Relaxed surfaces of Fe3Te4 (Fd-3m)

Miller indices refer to the conventional cell with roughly a = 11.2 Å. A slab's termination, or an adsorbate's site, needn't be the most stable one. Unless it was free, the lattice is the bulk crystal's, which may come from another functional.

A (111) slab (24 Fe and 32 Te atoms, net moment 27 μB), relaxed in r2SCAN with the first 26 atoms held:
56
Lattice="7.931 0 0 0 13.7369 0 0 0 27.2112" pbc="T T F"
Fe 5.948 3.434 11.177
Fe 1.983 10.303 11.177
Te 0.088 2.239 12.023
Te 3.878 2.239 12.023
Te 5.948 5.825 12.023
Te 4.053 9.107 12.023
Te 7.843 9.107 12.023
Te 1.983 12.694 12.023
Te 1.983 5.724 12.094
Te 5.948 12.592 12.094
Fe 0 0 13.606
Fe 3.965 0 13.606
Fe 1.983 3.434 13.606
Fe 0 6.868 13.606
Fe 3.965 6.868 13.606
Fe 5.948 10.303 13.606
Te 1.983 1.145 15.117
Te 5.948 8.013 15.117
Te 5.948 1.043 15.189
Te 0.088 4.63 15.189
Te 3.878 4.63 15.189
Te 1.983 7.912 15.189
Te 4.053 11.498 15.189
Te 7.843 11.498 15.189
Fe 5.948 3.434 16.034
Fe 1.983 10.303 16.034
Te 3.946 6.884 8.395
Te 1.856 3.369 8.516
Te 0.033 7.014 8.499
Te 6.017 10.3 8.464
Te 3.791 13.643 8.538
Te 7.928 0.044 8.584
Te 6.135 3.255 8.655
Te 1.84 10.465 8.703
Fe 3.909 2.258 9.434
Fe 6.011 5.717 9.426
Fe 3.916 9.278 9.408
Fe 1.959 5.692 9.527
Fe 5.918 12.63 9.53
Fe 6.09 8.158 10.132
Fe 1.786 1.022 10.158
Fe 2.124 5.579 17.08
Fe 5.752 12.715 17.053
Fe 1.952 1.107 17.681
Fe 5.924 8.045 17.684
Fe 7.881 4.459 17.804
Fe 2.045 8.02 17.785
Fe 7.874 11.479 17.777
Te 5.805 3.272 18.509
Te 2.17 10.482 18.556
Te 3.963 13.693 18.627
Te 7.756 0.094 18.673
Te 2.051 3.437 18.748
Te 3.999 6.723 18.712
Te 5.822 10.368 18.695
Te 7.912 6.853 18.816

A (111) slab with H added as an adsorbate (24 Fe, 1 H and 32 Te atoms, net moment 26.9 μB), relaxed in r2SCAN with the first 31 atoms held:
57
Lattice="7.931 0 0 0 13.7369 0 0 0 27.2112" pbc="T T F"
Te 3.946 6.884 7.145
Te 0.033 7.014 7.249
Te 6.017 10.3 7.214
Te 7.928 0.044 7.334
Te 1.856 3.369 7.266
Te 3.791 13.643 7.288
Te 6.135 3.255 7.405
Te 1.84 10.465 7.453
Fe 3.909 2.258 8.184
Fe 6.011 5.717 8.176
Fe 3.916 9.278 8.158
Fe 1.959 5.692 8.277
Fe 5.918 12.63 8.28
Fe 1.786 1.022 8.908
Fe 6.09 8.158 8.882
Fe 5.948 3.434 9.927
Fe 1.983 10.303 9.927
Te 0.088 2.239 10.773
Te 3.878 2.239 10.773
Te 1.983 5.724 10.844
Te 5.948 5.825 10.773
Te 4.053 9.107 10.773
Te 7.843 9.107 10.773
Te 5.948 12.592 10.844
Te 1.983 12.694 10.773
Fe 0 0 12.356
Fe 3.965 0 12.356
Fe 1.983 3.434 12.356
Fe 0 6.868 12.356
Fe 3.965 6.868 12.356
Fe 5.948 10.303 12.356
Te 1.985 1.146 13.866
Te 0.028 4.6 13.945
Te 2 7.943 13.929
Te 5.937 8.002 13.883
Te 0.002 11.471 13.866
Te 4.089 11.502 13.946
Te 5.926 0.975 13.978
Te 3.835 4.643 13.982
Fe 5.894 3.385 14.853
Fe 2.017 10.311 14.906
Fe 2.058 5.723 15.81
Fe 5.912 12.554 15.773
H 0.777 9.646 16.105
Fe 1.989 1.133 16.425
Fe 5.882 7.997 16.433
Fe 0.081 11.287 16.497
Fe 7.868 4.489 16.559
Fe 1.894 8.22 16.57
Te 5.837 3.244 17.338
Te 7.818 13.724 17.3
Te 2.07 3.466 17.436
Te 2.465 10.926 17.378
Te 3.924 13.494 17.441
Te 3.853 6.9 17.505
Te 5.914 10.317 17.472
Te 7.864 6.864 17.618

A (111) slab (24 Fe and 32 Te atoms, net moment 26.9 μB), relaxed in r2SCAN with the first 31 atoms held:
56
Lattice="7.931 0 0 0 13.7369 0 0 0 27.2112" pbc="T T F"
Te 3.946 6.884 7.145
Te 0.033 7.014 7.249
Te 6.017 10.3 7.214
Te 7.928 0.044 7.334
Te 1.856 3.369 7.266
Te 3.791 13.643 7.288
Te 6.135 3.255 7.405
Te 1.84 10.465 7.453
Fe 3.909 2.258 8.184
Fe 6.011 5.717 8.176
Fe 3.916 9.278 8.158
Fe 1.959 5.692 8.277
Fe 5.918 12.63 8.28
Fe 1.786 1.022 8.908
Fe 6.09 8.158 8.882
Fe 5.948 3.434 9.927
Fe 1.983 10.303 9.927
Te 0.088 2.239 10.773
Te 3.878 2.239 10.773
Te 1.983 5.724 10.844
Te 5.948 5.825 10.773
Te 4.053 9.107 10.773
Te 7.843 9.107 10.773
Te 5.948 12.592 10.844
Te 1.983 12.694 10.773
Fe 0 0 12.356
Fe 3.965 0 12.356
Fe 1.983 3.434 12.356
Fe 0 6.868 12.356
Fe 3.965 6.868 12.356
Fe 5.948 10.303 12.356
Te 1.986 1.144 13.863
Te 0.055 4.615 13.94
Te 1.983 7.978 13.923
Te 5.933 8.01 13.879
Te 7.913 11.465 13.904
Te 5.93 0.979 13.974
Te 3.85 4.628 13.954
Te 4.083 11.521 13.976
Fe 5.921 3.396 14.822
Fe 2.021 10.33 14.877
Fe 2.096 5.583 15.826
Fe 5.755 12.694 15.862
Fe 1.965 1.093 16.432
Fe 5.918 8.039 16.441
Fe 2.044 8.022 16.524
Fe 7.885 11.465 16.505
Fe 7.868 4.449 16.557
Te 5.799 3.267 17.297
Te 7.764 0.078 17.416
Te 3.989 6.715 17.449
Te 5.834 10.364 17.446
Te 2.149 10.465 17.389
Te 3.961 13.694 17.426
Te 2.04 3.429 17.492
Te 7.915 6.849 17.556
